Relaxed structures from a DFT study of a single Cu adatom on W(110) with Au in a quarter of its top layer

They can include metastable forms and reference structures, such as a clean host or a free molecule. Learned potentials proposed many of the starting structures, and made any amorphous part.

A clean slab (Au4W60), relaxed in r2SCAN+rVV10 with the first 32 atoms held:
64
Lattice="10.9521 0 0 -3.6507 10.3257 0 0 0 22.2" pbc="T T F"
W 0 0 2
W 2.738 0 2
W 5.476 0 2
W 8.214 0 2
W -0.913 2.581 2
W 1.825 2.581 2
W 4.563 2.581 2
W 7.301 2.581 2
W -1.825 5.163 2
W 0.913 5.163 2
W 3.651 5.163 2
W 6.389 5.163 2
W -2.738 7.744 2
W 0 7.744 2
W 2.738 7.744 2
W 5.476 7.744 2
W 0.913 1.291 4.236
W 3.651 1.291 4.236
W 6.389 1.291 4.236
W 9.127 1.291 4.236
W 0 3.872 4.236
W 2.738 3.872 4.236
W 5.476 3.872 4.236
W 8.214 3.872 4.236
W -0.913 6.454 4.236
W 1.825 6.454 4.236
W 4.563 6.454 4.236
W 7.301 6.454 4.236
W -1.825 9.035 4.236
W 0.913 9.035 4.236
W 3.651 9.035 4.236
W 6.389 9.035 4.236
W 2.707 0.022 6.477
W 8.183 0.022 6.477
W -0.882 2.56 6.477
W 1.829 2.586 6.477
W 4.594 2.56 6.477
W 7.305 2.586 6.477
W 0.882 5.185 6.477
W 3.647 5.158 6.477
W 6.358 5.185 6.477
W 9.123 5.158 6.477
W -2.707 7.722 6.477
W 0.004 7.749 6.477
W 2.769 7.722 6.477
W 5.48 7.749 6.477
W 1.822 10.321 6.477
W 7.298 10.321 6.477
W 3.651 1.291 8.577
W 9.127 1.291 8.577
W 0 3.872 8.577
W 2.738 3.872 8.61
W 5.476 3.872 8.577
W 8.214 3.872 8.61
W 1.825 6.454 8.577
W 7.301 6.454 8.577
W -1.825 9.035 8.577
W 0.913 9.035 8.61
W 3.651 9.035 8.577
W 6.389 9.035 8.61
Au 0.913 1.291 9.013
Au 6.389 1.291 9.013
Au -0.913 6.454 9.013
Au 4.563 6.454 9.013

A clean slab (Au4W60), relaxed in PBEsol with the first 32 atoms held:
64
Lattice="10.9275 0 0 -3.6425 10.3025 0 0 0 22.1501" pbc="T T F"
W 0 0 1.995
W 2.732 0 1.995
W 5.464 0 1.995
W 8.196 0 1.995
W -0.911 2.576 1.995
W 1.821 2.576 1.995
W 4.553 2.576 1.995
W 7.285 2.576 1.995
W -1.821 5.151 1.995
W 0.911 5.151 1.995
W 3.642 5.151 1.995
W 6.374 5.151 1.995
W -2.732 7.727 1.995
W 0 7.727 1.995
W 2.732 7.727 1.995
W 5.464 7.727 1.995
W 0.911 1.288 4.226
W 3.643 1.288 4.226
W 6.374 1.288 4.226
W 9.106 1.288 4.226
W 0 3.863 4.226
W 2.732 3.863 4.226
W 5.464 3.863 4.226
W 8.196 3.863 4.226
W -0.911 6.439 4.226
W 1.821 6.439 4.226
W 4.553 6.439 4.226
W 7.285 6.439 4.226
W -1.821 9.015 4.226
W 0.911 9.015 4.226
W 3.643 9.015 4.226
W 6.374 9.015 4.226
W 2.704 0.019 6.455
W 8.168 0.019 6.455
W -0.883 2.556 6.455
W 1.823 2.578 6.463
W 4.58 2.556 6.455
W 7.287 2.578 6.463
W 3.641 5.149 6.463
W 9.105 5.149 6.463
W 0.883 5.171 6.455
W 6.347 5.171 6.455
W -2.704 7.707 6.455
W 0.001 7.729 6.463
W 2.759 7.707 6.455
W 5.465 7.729 6.463
W 1.82 10.3 6.463
W 7.283 10.3 6.463
W 3.643 1.288 8.551
W 9.106 1.288 8.551
W 0 3.863 8.551
W 2.732 3.863 8.59
W 5.464 3.863 8.551
W 8.196 3.863 8.59
W 1.821 6.439 8.551
W 7.285 6.439 8.551
W -1.821 9.015 8.551
W 0.911 9.015 8.59
W 3.643 9.015 8.551
W 6.374 9.015 8.59
Au 0.911 1.288 8.994
Au 6.374 1.288 8.994
Au -0.911 6.439 8.994
Au 4.553 6.439 8.994

A clean slab (Au4W60), relaxed in RPBE with the first 32 atoms held:
64
Lattice="11.0765 0 0 -3.6922 10.443 0 0 0 22.4522" pbc="T T F"
W 0 0 2.023
W 2.769 0 2.023
W 5.538 0 2.023
W 8.307 0 2.023
W -0.923 2.611 2.023
W 1.846 2.611 2.023
W 4.615 2.611 2.023
W 7.384 2.611 2.023
W -1.846 5.222 2.023
W 0.923 5.222 2.023
W 3.692 5.222 2.023
W 6.461 5.222 2.023
W -2.769 7.832 2.023
W 0 7.832 2.023
W 2.769 7.832 2.023
W 5.538 7.832 2.023
W 0.923 1.305 4.284
W 3.692 1.305 4.284
W 6.461 1.305 4.284
W 9.23 1.305 4.284
W 0 3.916 4.284
W 2.769 3.916 4.284
W 5.538 3.916 4.284
W 8.307 3.916 4.284
W -0.923 6.527 4.284
W 1.846 6.527 4.284
W 4.615 6.527 4.284
W 7.384 6.527 4.284
W -1.846 9.138 4.284
W 0.923 9.138 4.284
W 3.692 9.138 4.284
W 6.461 9.138 4.284
W 2.739 0.021 6.546
W 8.277 0.021 6.546
W -0.893 2.59 6.546
W 4.645 2.59 6.546
W 0.893 5.243 6.546
W 6.431 5.243 6.546
W -2.739 7.811 6.546
W 2.799 7.811 6.546
W 1.848 2.614 6.552
W 7.386 2.614 6.552
W 3.69 5.219 6.552
W 9.228 5.219 6.552
W 0.002 7.835 6.552
W 5.54 7.835 6.552
W 1.844 10.44 6.552
W 7.382 10.44 6.552
W 3.692 1.305 8.666
W 9.23 1.305 8.666
W 0 3.916 8.666
W 2.769 3.916 8.702
W 5.538 3.916 8.666
W 8.307 3.916 8.702
W 1.846 6.527 8.666
W 7.384 6.527 8.666
W -1.846 9.138 8.666
W 0.923 9.138 8.702
W 3.692 9.138 8.666
W 6.461 9.138 8.702
Au 0.923 1.305 9.196
Au 6.461 1.305 9.196
Au -0.923 6.527 9.196
Au 4.615 6.527 9.196
